Relaxed structures: P-3m1 Ni2In3(0001) on P6/mmm MgB2(10-11)

4 cells of Ni2In3(0001) on 5 of MgB2(10-11), with [2-1-10] along [10-1-2]; the film is strained by +1.1% and +0.2% in the plane and −0.1% along its normal. The learned potential PET-MAD placed the film on the substrate, for up to three pairs of terminations. DFT then relaxed up to 6 Å on each side of the interface, with the rest of the substrate held and the rest of the film rigid, and the same atoms of each slab alone.

The interface (60 B, 36 In, 30 Mg and 24 Ni atoms), relaxed in r2SCAN+rVV10:
150
Lattice="0 8.7744 0 -7.6688 -4.3872 0 0 0 40.32" pbc="T T F"
B -7.667 -1.579 6.617
B -4.6 -1.58 6.617
B -6.134 2.808 6.617
B -3.066 2.808 6.617
B -1.532 7.195 6.617
Mg -4.605 0.82 6.747
Mg -1.538 0.82 6.747
Mg -6.139 5.207 6.747
Mg -3.072 5.207 6.747
Mg -0.004 5.207 6.747
B -6.135 -1.13 6.957
B -3.067 -1.13 6.957
B -4.601 3.257 6.957
B -1.533 3.257 6.957
B 0 7.644 6.957
B -6.135 -0.052 8.53
B -3.067 -0.052 8.53
B -4.601 4.335 8.53
B -1.533 4.335 8.53
B 0 8.723 8.53
Mg -4.603 -2.028 8.97
Mg -6.137 2.359 8.97
Mg -3.069 2.359 8.97
Mg -0.002 2.359 8.97
Mg -1.536 6.747 8.97
B -4.601 0.418 9.212
B -1.534 0.418 9.212
B -6.135 4.805 9.212
B -3.068 4.805 9.212
B 0 4.805 9.212
B -6.135 -2.906 10.642
B -4.601 1.482 10.642
B -1.533 1.482 10.642
B -3.067 5.869 10.642
B 0 5.869 10.642
Mg -6.137 -0.434 11.008
Mg -3.07 -0.434 11.008
Mg -4.603 3.953 11.008
Mg -1.536 3.953 11.008
Mg -0.002 8.34 11.008
B -4.601 -2.364 11.336
B -6.135 2.023 11.336
B -3.067 2.023 11.336
B 0 2.023 11.336
B -1.534 6.41 11.336
B -4.601 -1.292 12.745
B -6.135 3.095 12.745
B -3.067 3.095 12.745
B 0 3.095 12.745
B -1.534 7.483 12.745
Mg -6.131 -3.211 13.108
Mg -7.662 1.173 13.113
Mg -4.603 1.176 13.114
Mg -1.534 1.172 13.101
Mg -3.069 5.563 13.108
B -6.124 -0.736 13.473
B -3.066 -0.749 13.471
B -7.661 3.641 13.477
B -4.605 3.639 13.476
B -1.535 3.652 13.474
B -6.132 0.326 14.902
B -3.081 0.305 14.893
B -0.008 0.325 14.89
B -4.612 4.691 14.895
B -1.531 4.711 14.884
Mg -4.61 -1.603 15.189
Mg -6.144 2.771 15.239
Mg -3.07 2.784 15.168
Mg -0.01 2.802 15.185
Mg -1.517 7.171 15.202
B -4.597 0.814 15.606
B -1.545 0.833 15.565
B -7.655 0.859 15.61
B -6.137 5.233 15.586
B -3.085 5.217 15.596
B -6.179 -2.414 17.011
B -7.663 1.912 17.05
B -1.544 1.922 17.008
B -3.073 6.331 17.028
B -4.619 1.882 17.132
Mg -1.573 4.425 17.322
Mg -3.024 -0.078 17.374
Mg -6.193 -0.048 17.442
Mg -4.631 4.277 17.358
Mg -7.604 4.416 17.394
B -4.633 -2.053 17.54
B -3.063 2.283 17.542
B -0.042 2.435 17.565
B -1.529 6.799 17.606
B -6.16 2.404 17.811
In -4.528 1.211 19.613
In -0.532 3.308 19.704
Ni -6.046 3.425 19.665
In -4.602 5.861 19.7
In -1.083 7.723 19.704
Ni -2.018 5.54 20.847
Ni -5.782 -0.871 20.855
Ni -2.082 1.249 20.854
In -3.411 3.447 21.293
In -7.131 -3.233 21.402
In -7.107 1.325 21.384
In -3.305 -0.948 21.66
Ni -4.591 1.261 22.247
Ni -0.787 3.445 22.215
Ni -4.595 5.631 22.25
Ni -0.759 7.819 22.251
In -5.869 3.438 23.254
In -5.932 -0.944 23.361
In -2.032 1.299 23.372
In -2.026 5.586 23.372
In -4.59 1.254 24.881
In -0.756 3.447 24.881
In -4.59 5.641 24.881
In -0.756 7.835 24.881
Ni -5.869 -0.94 26.001
Ni -2.034 1.253 26.001
Ni -5.869 3.447 26.001
Ni -2.034 5.64 26.001
In -7.15 -3.134 26.741
In -3.316 -0.941 26.741
In -7.15 1.253 26.741
In -3.316 3.446 26.741
Ni -4.595 1.254 27.484
Ni -0.761 3.447 27.484
Ni -4.595 5.641 27.484
Ni -0.761 7.835 27.484
In -5.876 -0.94 28.603
In -2.041 1.253 28.603
In -5.876 3.447 28.603
In -2.041 5.64 28.603
In -4.584 1.253 30.145
In -0.75 3.447 30.145
In -4.584 5.641 30.145
In -0.75 7.834 30.145
Ni -5.861 -0.942 31.185
Ni -2.026 1.252 31.185
Ni -5.861 3.445 31.185
Ni -2.026 5.639 31.185
In -7.142 -3.135 32.041
In -3.308 -0.942 32.041
In -7.142 1.252 32.041
In -3.308 3.445 32.041
Ni -4.587 1.254 32.743
Ni -0.753 3.448 32.743
Ni -4.587 5.641 32.743
Ni -0.753 7.835 32.743
In -5.856 -0.94 33.823
In -2.022 1.253 33.823
In -5.856 3.447 33.823
In -2.022 5.64 33.823

The strained slab of P-3m1 Ni2In3(0001) alone (36 In and 24 Ni atoms), relaxed in r2SCAN+rVV10:
60
Lattice="0 8.7744 0 -7.6688 -4.3872 0 0 0 28" pbc="T T F"
In -4.6 1.257 6.917
In -0.766 3.451 6.917
In -4.6 5.645 6.917
In -0.766 7.838 6.917
Ni -5.874 -0.938 7.964
Ni -2.039 1.255 7.964
Ni -5.874 3.449 7.964
Ni -2.039 5.643 7.964
In -7.159 -3.132 8.692
In -3.324 -0.938 8.692
In -7.159 1.255 8.692
In -3.324 3.449 8.692
Ni -4.605 1.258 9.543
Ni -0.771 3.452 9.543
Ni -4.605 5.645 9.543
Ni -0.771 7.839 9.543
In -5.886 -0.938 10.572
In -2.052 1.255 10.572
In -5.886 3.449 10.572
In -2.052 5.643 10.572
In -4.597 1.257 12.139
In -0.762 3.451 12.139
In -4.597 5.644 12.139
In -0.762 7.838 12.139
Ni -5.875 -0.937 13.258
Ni -2.041 1.257 13.258
Ni -5.875 3.45 13.258
Ni -2.041 5.644 13.258
In -7.156 -3.131 13.999
In -3.322 -0.937 13.999
In -7.156 1.256 13.999
In -3.322 3.45 13.999
Ni -4.602 1.257 14.741
Ni -0.767 3.451 14.741
Ni -4.602 5.644 14.741
Ni -0.767 7.838 14.741
In -5.882 -0.937 15.861
In -2.048 1.257 15.861
In -5.882 3.45 15.861
In -2.048 5.644 15.861
In -4.591 1.257 17.402
In -0.756 3.45 17.402
In -4.591 5.644 17.402
In -0.756 7.838 17.402
Ni -5.867 -0.938 18.443
Ni -2.033 1.255 18.443
Ni -5.867 3.449 18.443
Ni -2.033 5.642 18.443
In -7.149 -3.132 19.299
In -3.314 -0.938 19.299
In -7.149 1.255 19.299
In -3.314 3.449 19.299
Ni -4.594 1.258 20.001
Ni -0.759 3.451 20.001
Ni -4.594 5.645 20.001
Ni -0.759 7.838 20.001
In -5.863 -0.937 21.081
In -2.028 1.257 21.081
In -5.863 3.45 21.081
In -2.028 5.644 21.081
